Relaxed structures from a DFT study of Tl on Si's site at the intrinsic stacking fault on (111) in SiC (F-43m)

They can include metastable forms, forms that only their symmetry keeps from distorting, and reference structures, such as a clean host or a free molecule. Many lattices were held, and may come from another functional. Learned potentials proposed many of the starting structures, and made any amorphous part.

A periodic cell with the fault and a point defect at one site (132 C, 131 Si and 1 Tl atoms, charge -1), relaxed in r2SCAN:
264
Lattice="9.2362 -5.3325 0 0 10.6651 0 0 0 27.6685" pbc="T T T"
C 7.696 -2.666 1.87
C 0.003 0.001 1.864
C 3.079 0 1.869
C 6.155 0.001 1.864
C 1.54 2.666 1.869
C 4.618 2.666 1.869
C 7.698 2.666 1.87
C -0.001 5.333 1.87
C 3.079 5.329 1.864
C 6.159 5.333 1.87
C 1.54 7.997 1.87
C 4.618 7.997 1.87
Si 6.158 -3.555 2.504
Si 1.54 -0.889 2.5
Si 4.618 -0.889 2.5
Si 7.692 -0.886 2.497
Si 0.001 1.777 2.5
Si 3.079 1.777 2.503
Si 6.157 1.777 2.5
Si 1.54 4.443 2.5
Si 4.618 4.443 2.5
Si 7.702 4.446 2.497
Si 0 7.11 2.504
Si 3.079 7.104 2.497
C 6.158 -3.555 4.386
C 1.542 -0.889 4.379
C 4.616 -0.889 4.379
C 7.687 -0.883 4.372
C 0.001 1.779 4.379
C 3.079 1.777 4.383
C 6.157 1.779 4.379
C 1.538 4.442 4.379
C 4.619 4.442 4.379
C 7.707 4.449 4.372
C 0 7.11 4.386
C 3.079 7.098 4.372
Si 7.701 -4.441 5.016
Si 6.153 -1.776 5.016
Si 9.223 -1.77 4.999
Si 1.54 0.889 5.019
Si 4.617 0.889 5.019
Si 7.693 0.891 5.016
Si 3.079 3.554 5.019
Si 6.171 3.562 4.999
Si 1.539 6.216 5.016
Si 4.619 6.216 5.016
Si 0.005 8.889 5.016
Si 3.079 8.872 4.999
C 7.704 -4.438 6.898
C 6.149 -1.776 6.898
C 9.209 -1.762 6.86
C 1.542 0.89 6.899
C 4.616 0.89 6.899
C 7.69 0.895 6.898
C 3.079 3.552 6.899
C 6.185 3.57 6.86
C 1.537 6.212 6.898
C 4.621 6.212 6.898
C 0.009 8.89 6.898
C 3.079 8.855 6.86
Si 7.689 -2.658 7.529
Si 0.007 0.004 7.535
Si 3.079 -0.042 7.507
Si 6.151 0.003 7.535
Si 9.225 0.002 7.529
Si 1.503 2.687 7.508
Si 4.654 2.687 7.507
Si 7.705 2.674 7.529
Si 3.079 5.324 7.534
Si 6.169 5.335 7.529
Si 1.543 7.987 7.529
Si 4.615 7.987 7.529
C 3.079 -0.261 9.323
C 1.314 2.796 9.323
C 4.844 2.796 9.323
C 7.657 -2.654 9.417
C 0.01 0.006 9.419
C 6.148 0.005 9.419
C 9.205 0.028 9.417
C 7.737 2.679 9.417
C 3.079 5.321 9.419
C 6.189 5.361 9.417
C 1.53 7.957 9.417
C 4.627 7.957 9.417
Si 6.158 -3.556 10.042
Si 9.197 -3.535 10.032
Si 4.621 -0.934 10.032
Si 7.684 -0.882 10.042
Tl 3.079 1.777 10.046
Si 6.198 1.798 10.032
Si 1.502 4.468 10.032
Si 4.656 4.468 10.032
Si 7.71 4.451 10.042
Si 0 7.109 10.042
Si 3.079 7.095 10.042
Si 1.537 9.731 10.032
C 6.158 -3.556 11.937
C 1.541 -0.889 11.936
C 4.617 -0.889 11.936
C 7.696 -0.889 11.937
C 0.001 1.778 11.936
C 6.156 1.778 11.936
C 1.539 4.442 11.936
C 4.618 4.442 11.936
C 7.698 4.444 11.937
C 0 7.11 11.937
C 3.079 7.108 11.937
C 3.079 1.777 12.218
Si 7.699 -4.442 12.563
Si 3.079 -1.776 12.565
Si 6.155 -1.778 12.564
Si 1.531 0.883 12.612
Si 4.626 0.884 12.611
Si 7.695 0.89 12.563
Si 0.002 3.554 12.565
Si 3.079 3.564 12.611
Si 6.156 3.554 12.565
Si 1.538 6.219 12.563
Si 4.619 6.218 12.563
Si 0.003 8.888 12.563
C 3.079 -1.775 14.467
C 6.16 -1.78 14.463
C 1.516 0.875 14.504
C 4.642 0.875 14.504
C 7.7 0.888 14.463
C 0.003 3.553 14.467
C 3.079 3.582 14.504
C 6.155 3.553 14.466
C 9.234 3.553 14.463
C 1.539 6.224 14.463
C 4.619 6.224 14.463
C 7.694 6.22 14.463
Si 6.158 -3.555 15.087
Si 9.229 -3.557 15.103
Si 4.623 -0.895 15.103
Si 7.698 -0.89 15.088
Si 3.079 1.777 15.084
Si 6.165 1.776 15.102
Si 7.696 4.443 15.088
Si 1.537 4.451 15.103
Si 4.621 4.451 15.103
Si 0 7.11 15.087
Si 3.079 7.111 15.088
Si 1.534 9.771 15.103
C 6.158 -3.555 16.985
C 9.231 -3.552 16.996
C 4.618 -0.895 16.996
C 7.695 -0.888 16.986
C 3.079 1.777 16.988
C 6.163 1.781 16.996
C 1.534 4.446 16.996
C 4.624 4.446 16.996
C 7.699 4.445 16.986
C 0 7.11 16.985
C 3.079 7.108 16.986
C 1.54 9.77 16.996
Si 7.696 -4.443 17.609
Si 6.158 -1.779 17.609
Si 9.233 -1.776 17.612
Si 1.54 0.889 17.606
Si 4.618 0.889 17.606
Si 7.698 0.889 17.609
Si 3.079 3.555 17.606
Si 6.161 3.557 17.612
Si 1.538 6.222 17.609
Si 4.619 6.222 17.609
Si 0 8.886 17.609
Si 3.079 8.884 17.612
C 6.159 -1.778 19.497
C 1.539 0.888 19.496
C 4.619 0.888 19.496
C 7.698 0.888 19.497
C -0.001 3.556 19.5
C 3.079 3.555 19.496
C 6.159 3.556 19.499
C 1.54 6.223 19.497
C 4.618 6.222 19.497
C 7.696 6.221 19.497
C -0.001 8.887 19.497
C 3.079 8.886 19.5
Si 4.619 -2.666 20.121
Si 7.697 -2.667 20.121
Si 0 0 20.12
Si 3.079 0 20.119
Si 6.158 0 20.12
Si 1.54 2.666 20.119
Si 4.618 2.666 20.119
Si 7.697 2.666 20.121
Si 0.001 5.333 20.121
Si 3.079 5.333 20.12
Si 6.157 5.333 20.122
Si 1.539 7.999 20.121
C 4.619 -2.666 22.008
C 7.697 -2.666 22.008
C 0 0 22.007
C 3.079 0 22.007
C 6.158 0 22.007
C 1.539 2.666 22.007
C 4.618 2.666 22.007
C 7.697 2.666 22.008
C 0 5.333 22.008
C 3.079 5.332 22.007
C 6.157 5.333 22.008
C 1.539 7.999 22.008
Si 6.158 -3.555 22.633
Si 1.54 -0.889 22.632
Si 4.618 -0.889 22.632
Si 7.697 -0.889 22.632
Si 0 1.777 22.632
Si 3.079 1.777 22.631
Si 6.157 1.778 22.632
Si 1.54 4.443 22.632
Si 4.618 4.443 22.632
Si 7.697 4.444 22.632
Si 0 7.11 22.633
Si 3.079 7.11 22.632
C 6.158 -3.555 24.517
C 1.54 -0.889 24.517
C 4.618 -0.889 24.517
C 7.697 -0.889 24.517
C 0 1.778 24.517
C 3.079 1.777 24.515
C 6.157 1.777 24.517
C 1.539 4.443 24.517
C 4.618 4.443 24.517
C 7.697 4.444 24.517
C 0 7.11 24.517
C 3.079 7.11 24.517
Si 7.697 -4.444 25.144
Si 3.079 -1.778 25.145
Si 6.157 -1.778 25.144
Si 1.54 0.889 25.143
Si 4.618 0.889 25.143
Si 7.697 0.889 25.144
Si 0 3.555 25.144
Si 3.079 3.554 25.143
Si 6.158 3.555 25.144
Si 1.539 6.221 25.144
Si 4.619 6.221 25.144
Si 0 8.887 25.144
C 7.697 -4.444 27.027
C 3.079 -1.778 27.028
C 6.157 -1.778 27.027
C 1.54 0.889 27.026
C 4.617 0.889 27.026
C 7.697 0.889 27.027
C 0 3.555 27.028
C 3.079 3.554 27.026
C 6.158 3.555 27.028
C 1.539 6.221 27.027
C 4.619 6.221 27.027
C 0.001 8.887 27.027
Si 4.619 -2.667 27.657
Si 7.697 -2.667 27.657
Si 0.001 0 27.654
Si 3.079 0 27.657
Si 6.156 0 27.654
Si 1.54 2.666 27.657
Si 4.618 2.666 27.657
Si 7.698 2.666 27.657
Si 0 5.333 27.657
Si 3.079 5.331 27.654
Si 6.158 5.333 27.657
Si 1.539 7.998 27.657

A periodic cell with the fault and a point defect at one site (132 C, 131 Si and 1 Tl atoms, charge -1), relaxed in r2SCAN:
264
Lattice="9.2362 -5.3325 0 0 10.6651 0 0 0 27.6685" pbc="T T T"
C 3.079 -0.26 1.78
C 1.315 2.796 1.78
C 4.843 2.796 1.78
C 7.656 -2.654 1.874
C 0.01 0.006 1.876
C 6.148 0.006 1.876
C 9.206 0.029 1.874
C 7.738 2.679 1.874
C 3.079 5.321 1.876
C 6.189 5.362 1.874
C 1.53 7.957 1.874
C 4.628 7.958 1.874
Si 6.158 -3.555 2.5
Si 9.197 -3.535 2.49
Si 4.621 -0.933 2.49
Si 7.685 -0.882 2.499
Tl 3.079 1.777 2.509
Si 6.197 1.798 2.49
Si 1.502 4.468 2.49
Si 4.655 4.468 2.49
Si 7.709 4.451 2.499
Si 0 7.11 2.5
Si 3.079 7.096 2.499
Si 1.537 9.732 2.49
C 6.158 -3.555 4.397
C 1.54 -0.888 4.394
C 4.618 -0.888 4.394
C 7.696 -0.888 4.394
C 0.001 1.777 4.394
C 6.157 1.777 4.394
C 1.54 4.443 4.394
C 4.618 4.443 4.394
C 7.698 4.444 4.394
C 0 7.11 4.397
C 3.079 7.109 4.394
C 3.079 1.778 4.68
Si 7.699 -4.443 5.018
Si 3.079 -1.775 5.015
Si 6.156 -1.776 5.018
Si 7.695 0.889 5.018
Si 0.002 3.554 5.015
Si 6.156 3.554 5.016
Si 1.54 6.219 5.018
Si 4.618 6.219 5.018
Si 0.002 8.889 5.018
Si 1.532 0.884 5.067
Si 4.626 0.885 5.067
Si 3.079 3.564 5.068
C 3.079 -1.776 6.912
C 6.161 -1.778 6.915
C 7.699 0.886 6.915
C 0.002 3.554 6.912
C 6.156 3.554 6.913
C 9.233 3.554 6.915
C 1.541 6.224 6.915
C 4.617 6.224 6.915
C 7.695 6.218 6.915
C 1.517 0.875 6.957
C 4.641 0.875 6.957
C 3.079 3.581 6.957
Si 4.62 -2.664 7.534
Si 7.699 -2.669 7.534
Si 3.079 0 7.547
Si 1.539 2.666 7.547
Si 4.619 2.666 7.547
Si 7.695 2.664 7.534
Si 0.003 5.332 7.534
Si 6.155 5.332 7.534
Si 1.539 8.001 7.534
Si 6.169 -0.006 7.555
Si 3.079 5.345 7.555
Si 9.226 5.326 7.555
C 4.619 -2.665 9.428
C 7.699 -2.668 9.428
C 3.079 -0.002 9.438
C 6.167 -0.006 9.442
C 1.538 2.667 9.438
C 4.62 2.667 9.438
C 7.696 2.664 9.428
C 0.002 5.332 9.428
C 3.079 5.342 9.442
C 6.156 5.331 9.428
C 9.228 5.327 9.442
C 1.54 8 9.428
Si 6.158 -3.556 10.048
Si 0.001 7.11 10.048
Si 9.235 -3.558 10.054
Si 4.621 -0.889 10.054
Si 7.703 -0.892 10.055
Si 3.079 1.777 10.054
Si 6.159 1.775 10.054
Si 1.541 4.446 10.054
Si 4.617 4.445 10.054
Si 7.692 4.44 10.055
Si 3.079 7.116 10.055
Si 1.538 9.776 10.054
C 6.158 -3.556 11.938
C 4.62 -0.89 11.942
C 7.701 -0.891 11.943
C -0.001 1.776 11.942
C 3.079 1.777 11.942
C 6.159 1.776 11.942
C 1.54 4.444 11.942
C 4.619 4.444 11.942
C 7.694 4.441 11.943
C 0.001 7.109 11.939
C 3.079 7.113 11.943
C 1.539 9.775 11.942
Si 3.079 -1.776 12.57
Si 6.159 -1.779 12.568
Si 1.539 0.888 12.569
Si 4.619 0.888 12.569
Si 7.699 0.887 12.568
Si 0.002 3.553 12.571
Si 3.079 3.555 12.569
Si 6.157 3.553 12.57
Si 1.54 6.222 12.568
Si 4.618 6.222 12.568
Si 7.696 6.219 12.568
Si 0 8.886 12.568
C 3.079 -1.777 14.461
C 6.158 -1.778 14.459
C 1.539 0.888 14.46
C 4.619 0.888 14.459
C 7.698 0.888 14.459
C 0.001 3.554 14.461
C 3.079 3.555 14.46
C 6.157 3.554 14.461
C 1.54 6.221 14.459
C 4.619 6.221 14.46
C 7.697 6.22 14.459
C 0 8.887 14.459
Si 6.158 -3.556 15.088
Si 1.54 -0.889 15.088
Si 4.619 -0.889 15.088
Si 7.698 -0.89 15.088
Si 0 1.776 15.088
Si 3.079 1.777 15.087
Si 6.158 1.776 15.088
Si 1.54 4.443 15.088
Si 4.618 4.443 15.088
Si 7.697 4.443 15.088
Si 0.001 7.109 15.088
Si 3.079 7.11 15.088
C 6.158 -3.556 16.977
C 1.539 -0.889 16.977
C 4.618 -0.889 16.977
C 7.697 -0.889 16.977
C 0 1.777 16.977
C 3.079 1.777 16.976
C 6.158 1.777 16.977
C 1.54 4.443 16.977
C 4.618 4.443 16.977
C 7.697 4.443 16.977
C 0 7.109 16.977
C 3.079 7.109 16.977
Si 7.697 -4.444 17.603
Si 3.079 -1.778 17.603
Si 6.158 -1.778 17.603
Si 1.54 0.888 17.603
Si 4.618 0.888 17.603
Si 7.697 0.888 17.603
Si 0 3.554 17.604
Si 3.079 3.554 17.603
Si 6.158 3.555 17.603
Si 1.539 6.221 17.603
Si 4.618 6.221 17.603
Si 0 8.887 17.603
C 7.697 -4.444 19.484
C 3.079 -1.778 19.485
C 6.157 -1.778 19.484
C 1.54 0.889 19.483
C 4.617 0.889 19.483
C 7.697 0.889 19.484
C 0 3.555 19.485
C 3.079 3.554 19.483
C 6.158 3.555 19.485
C 1.539 6.221 19.484
C 4.618 6.221 19.484
C 0 8.887 19.484
Si 4.618 -2.667 20.115
Si 7.696 -2.666 20.115
Si 0.001 0 20.112
Si 3.079 0 20.114
Si 6.156 0 20.112
Si 1.54 2.666 20.114
Si 4.618 2.666 20.114
Si 7.697 2.666 20.115
Si 0 5.333 20.115
Si 3.079 5.331 20.112
Si 6.158 5.333 20.115
Si 1.539 7.998 20.115
C 7.696 -2.666 21.996
C 0.003 0.001 21.99
C 3.079 0 21.995
C 6.155 0.001 21.99
C 9.235 0 21.996
C 1.54 2.666 21.995
C 4.618 2.666 21.995
C 7.697 2.667 21.996
C 3.079 5.329 21.99
C 6.158 5.333 21.996
C 1.539 7.998 21.996
C 4.618 7.998 21.996
Si 6.157 -3.555 22.629
Si 1.54 -0.888 22.626
Si 4.618 -0.888 22.626
Si 7.692 -0.886 22.623
Si 0.001 1.777 22.626
Si 3.079 1.777 22.628
Si 6.157 1.777 22.626
Si 1.54 4.443 22.626
Si 4.618 4.443 22.626
Si 7.702 4.447 22.623
Si 0 7.11 22.629
Si 3.079 7.104 22.623
C 6.157 -3.555 24.51
C 1.541 -0.889 24.504
C 4.616 -0.889 24.504
C 7.687 -0.883 24.497
C 0.001 1.78 24.504
C 3.079 1.777 24.508
C 6.157 1.78 24.504
C 1.538 4.442 24.504
C 4.619 4.442 24.504
C 7.707 4.45 24.497
C 0 7.11 24.51
C 3.078 7.098 24.497
Si 7.701 -4.441 25.142
Si 6.153 -1.775 25.141
Si 9.223 -1.77 25.125
Si 1.54 0.889 25.144
Si 4.617 0.889 25.144
Si 7.693 0.891 25.141
Si 3.079 3.554 25.144
Si 6.17 3.562 25.125
Si 1.539 6.216 25.141
Si 4.618 6.216 25.141
Si 0.004 8.89 25.141
Si 3.079 8.872 25.125
C 7.703 -4.437 27.023
C 6.148 -1.775 27.023
C 9.209 -1.762 26.986
C 1.541 0.89 27.024
C 4.615 0.89 27.024
C 7.69 0.895 27.023
C 3.079 3.552 27.024
C 6.185 3.571 26.986
C 1.537 6.212 27.023
C 4.621 6.212 27.023
C 0.009 8.89 27.023
C 3.079 8.856 26.986
Si 3.079 -0.042 27.633
Si 1.503 2.687 27.633
Si 4.654 2.687 27.633
Si 7.689 -2.658 27.655
Si 0.007 0.004 27.66
Si 6.15 0.004 27.659
Si 9.225 0.003 27.654
Si 7.705 2.675 27.654
Si 3.079 5.325 27.66
Si 6.169 5.336 27.655
Si 1.542 7.988 27.654
Si 4.615 7.988 27.654

A periodic cell with the fault and a point defect at one site (132 C, 131 Si and 1 Tl atoms, charge -1), relaxed in r2SCAN:
264
Lattice="9.2362 -5.3325 0 0 10.6651 0 0 0 27.6685" pbc="T T T"
C 4.617 -2.666 1.88
C 7.697 -2.668 1.879
C 3.078 -0.001 1.88
C 6.158 -0.001 1.883
C 1.539 2.665 1.88
C 4.619 2.666 1.88
C 7.698 2.667 1.88
C 0 5.331 1.88
C 3.079 5.332 1.883
C 6.159 5.332 1.88
C 1.539 8 1.88
C 0 0 2.166
Si 6.16 -3.557 2.501
Si 4.616 -0.889 2.504
Si 7.698 -0.891 2.504
Si 3.077 1.776 2.501
Si 6.159 1.779 2.504
Si 1.539 4.441 2.504
Si 4.62 4.444 2.504
Si 0 7.112 2.501
Si 3.077 7.111 2.504
Si 1.547 -0.894 2.553
Si 0 1.786 2.553
Si 7.69 4.439 2.553
C 6.159 -3.556 4.398
C 1.563 -0.902 4.442
C 4.621 -0.892 4.4
C 7.698 -0.886 4.4
C 0 1.804 4.442
C 3.077 1.776 4.398
C 6.154 1.776 4.4
C 1.538 4.447 4.4
C 4.616 4.441 4.4
C 7.674 4.43 4.442
C 0 7.112 4.398
C 3.082 7.109 4.4
Si 7.697 -4.444 5.032
Si 3.09 -1.784 5.041
Si 6.161 -1.778 5.02
Si 1.54 0.889 5.032
Si 4.616 0.886 5.02
Si 7.696 0.891 5.02
Si 6.147 3.548 5.041
Si 0 3.567 5.041
Si 3.076 3.554 5.02
Si 1.54 6.224 5.02
Si 4.62 6.219 5.02
Si 0 8.887 5.032
C 7.696 -4.443 6.924
C 3.088 -1.782 6.928
C 6.16 -1.778 6.914
C 1.541 0.89 6.924
C 4.617 0.888 6.914
C 7.697 0.891 6.914
C 0 3.565 6.928
C 3.077 3.555 6.914
C 6.149 3.55 6.928
C 1.54 6.223 6.914
C 4.62 6.22 6.914
C 0 8.886 6.924
Si 4.623 -2.669 7.542
Si 7.698 -2.664 7.54
Si 0 0 7.54
Si 3.08 -0.002 7.54
Si 6.158 0 7.535
Si 1.539 2.668 7.54
Si 4.613 2.664 7.542
Si 7.695 2.666 7.541
Si 0 5.338 7.542
Si 3.079 5.333 7.535
Si 6.157 5.331 7.541
Si 1.542 7.999 7.54
C 4.622 -2.668 9.43
C 7.697 -2.665 9.43
C 0 0 9.429
C 3.08 0 9.429
C 6.158 0 9.425
C 1.54 2.668 9.43
C 4.616 2.665 9.43
C 7.697 2.666 9.43
C 0 5.337 9.43
C 3.079 5.333 9.425
C 6.157 5.332 9.43
C 1.541 7.999 9.429
Si 6.159 -3.555 10.052
Si 1.54 -0.889 10.051
Si 4.62 -0.889 10.05
Si 7.698 -0.887 10.05
Si 0.001 1.778 10.051
Si 3.078 1.777 10.052
Si 6.157 1.777 10.05
Si 1.54 4.446 10.05
Si 4.618 4.443 10.05
Si 7.697 4.444 10.051
Si 0 7.112 10.052
Si 3.08 7.11 10.05
C 6.159 -3.555 11.938
C 1.54 -0.888 11.937
C 4.619 -0.888 11.937
C 7.697 -0.887 11.937
C 0.001 1.778 11.937
C 3.079 1.778 11.938
C 6.158 1.778 11.937
C 1.54 4.445 11.937
C 4.618 4.444 11.937
C 7.697 4.444 11.937
C 0.001 7.112 11.938
C 3.08 7.111 11.937
Si 7.698 -4.443 12.567
Si 3.08 -1.777 12.566
Si 6.158 -1.777 12.567
Si 1.54 0.889 12.567
Si 4.619 0.889 12.567
Si 7.697 0.89 12.567
Si 0.001 3.556 12.566
Si 3.079 3.556 12.567
Si 6.158 3.556 12.566
Si 1.54 6.222 12.567
Si 4.619 6.222 12.567
Si 0.001 8.889 12.567
C 7.697 -4.443 14.455
C 3.08 -1.777 14.455
C 6.158 -1.777 14.455
C 1.54 0.89 14.455
C 4.619 0.89 14.455
C 7.698 0.89 14.455
C 0.001 3.556 14.455
C 3.079 3.556 14.455
C 6.158 3.556 14.455
C 1.54 6.222 14.455
C 4.619 6.222 14.455
C 0.001 8.888 14.455
Si 6.158 -3.554 15.086
Si 1.54 -0.888 15.085
Si 4.619 -0.888 15.086
Si 7.697 -0.888 15.086
Si 0.001 1.778 15.085
Si 3.079 1.778 15.086
Si 6.158 1.778 15.086
Si 1.54 4.445 15.086
Si 4.619 4.445 15.086
Si 7.698 4.445 15.085
Si 0.001 7.111 15.086
Si 3.079 7.111 15.086
C 6.158 -3.554 16.974
C 1.54 -0.888 16.972
C 4.619 -0.888 16.973
C 7.697 -0.888 16.973
C 0.001 1.777 16.972
C 3.08 1.778 16.973
C 6.158 1.778 16.973
C 1.54 4.444 16.972
C 4.619 4.445 16.973
C 7.698 4.445 16.972
C 0.001 7.11 16.974
C 3.079 7.111 16.973
Si 7.698 -4.443 17.601
Si 3.079 -1.776 17.599
Si 6.158 -1.776 17.602
Si 1.54 0.889 17.601
Si 4.619 0.889 17.602
Si 7.697 0.889 17.602
Si 0.001 3.554 17.599
Si 3.08 3.556 17.602
Si 6.159 3.556 17.599
Si 1.54 6.222 17.602
Si 4.618 6.222 17.602
Si 0.001 8.888 17.601
C 7.698 -4.444 19.481
C 3.077 -1.776 19.477
C 6.157 -1.777 19.481
C 1.54 0.889 19.48
C 4.62 0.89 19.481
C 7.698 0.888 19.481
C 0.001 3.552 19.476
C 3.08 3.556 19.481
C 6.161 3.557 19.476
C 1.54 6.221 19.481
C 4.618 6.222 19.481
C 0.001 8.888 19.48
Si 4.614 -2.663 20.109
Si 7.698 -2.666 20.112
Si 0.001 0 20.115
Si 3.079 0 20.112
Si 6.158 0 20.116
Si 1.54 2.666 20.112
Si 4.624 2.669 20.109
Si 7.698 2.667 20.112
Si 0.001 5.327 20.109
Si 3.079 5.333 20.116
Si 6.159 5.333 20.112
Si 1.54 8 20.112
C 4.609 -2.661 21.983
C 7.696 -2.668 21.99
C 0.001 0 21.993
C 3.079 0.002 21.99
C 6.158 0 21.996
C 1.541 2.664 21.99
C 4.629 2.672 21.983
C 7.7 2.666 21.99
C 0.001 5.32 21.983
C 3.079 5.333 21.996
C 6.159 5.335 21.99
C 1.538 7.998 21.99
Si 6.145 -3.548 22.611
Si 1.539 -0.888 22.63
Si 4.615 -0.886 22.627
Si 7.697 -0.894 22.627
Si 0.001 1.776 22.63
Si 3.092 1.785 22.611
Si 6.163 1.78 22.627
Si 1.54 4.438 22.627
Si 4.623 4.447 22.627
Si 7.699 4.444 22.63
Si 0.001 7.095 22.611
Si 3.075 7.112 22.627
C 6.131 -3.54 24.472
C 1.538 -0.888 24.51
C 4.612 -0.883 24.508
C 7.695 -0.898 24.508
C 0 1.774 24.51
C 3.107 1.793 24.471
C 6.167 1.779 24.508
C 1.542 4.434 24.508
C 4.625 4.45 24.508
C 7.7 4.445 24.51
C 0.001 7.078 24.471
C 3.07 7.112 24.508
Si 7.661 -4.424 25.119
Si 3.072 -1.774 25.145
Si 6.147 -1.775 25.14
Si 1.576 0.909 25.119
Si 4.627 0.896 25.14
Si 7.7 0.877 25.14
Si 0.001 3.547 25.145
Si 3.09 3.557 25.14
Si 6.165 3.559 25.145
Si 1.537 6.21 25.14
Si 4.611 6.229 25.14
Si 0 8.846 25.118
C 7.473 -4.315 26.935
C 1.764 1.018 26.934
C 0.001 8.627 26.934
C 3.069 -1.773 27.03
C 6.127 -1.75 27.028
C 7.687 0.847 27.028
C 4.659 0.9 27.028
C 0 3.543 27.03
C 3.11 3.583 27.028
C 6.167 3.56 27.03
C 1.549 6.179 27.028
C 4.578 6.233 27.028
Si 7.66 -2.643 27.644
Si 3.119 0.019 27.644
Si 7.695 2.621 27.644
Si 1.577 2.69 27.644
Si 6.119 5.352 27.644
Si 1.542 7.954 27.644
Si 4.606 -2.66 27.653
Tl 0.001 -0.001 27.663
Si 6.158 -0.001 27.655
Si 4.631 2.673 27.653
Si 0 5.318 27.653
Si 3.079 5.332 27.655
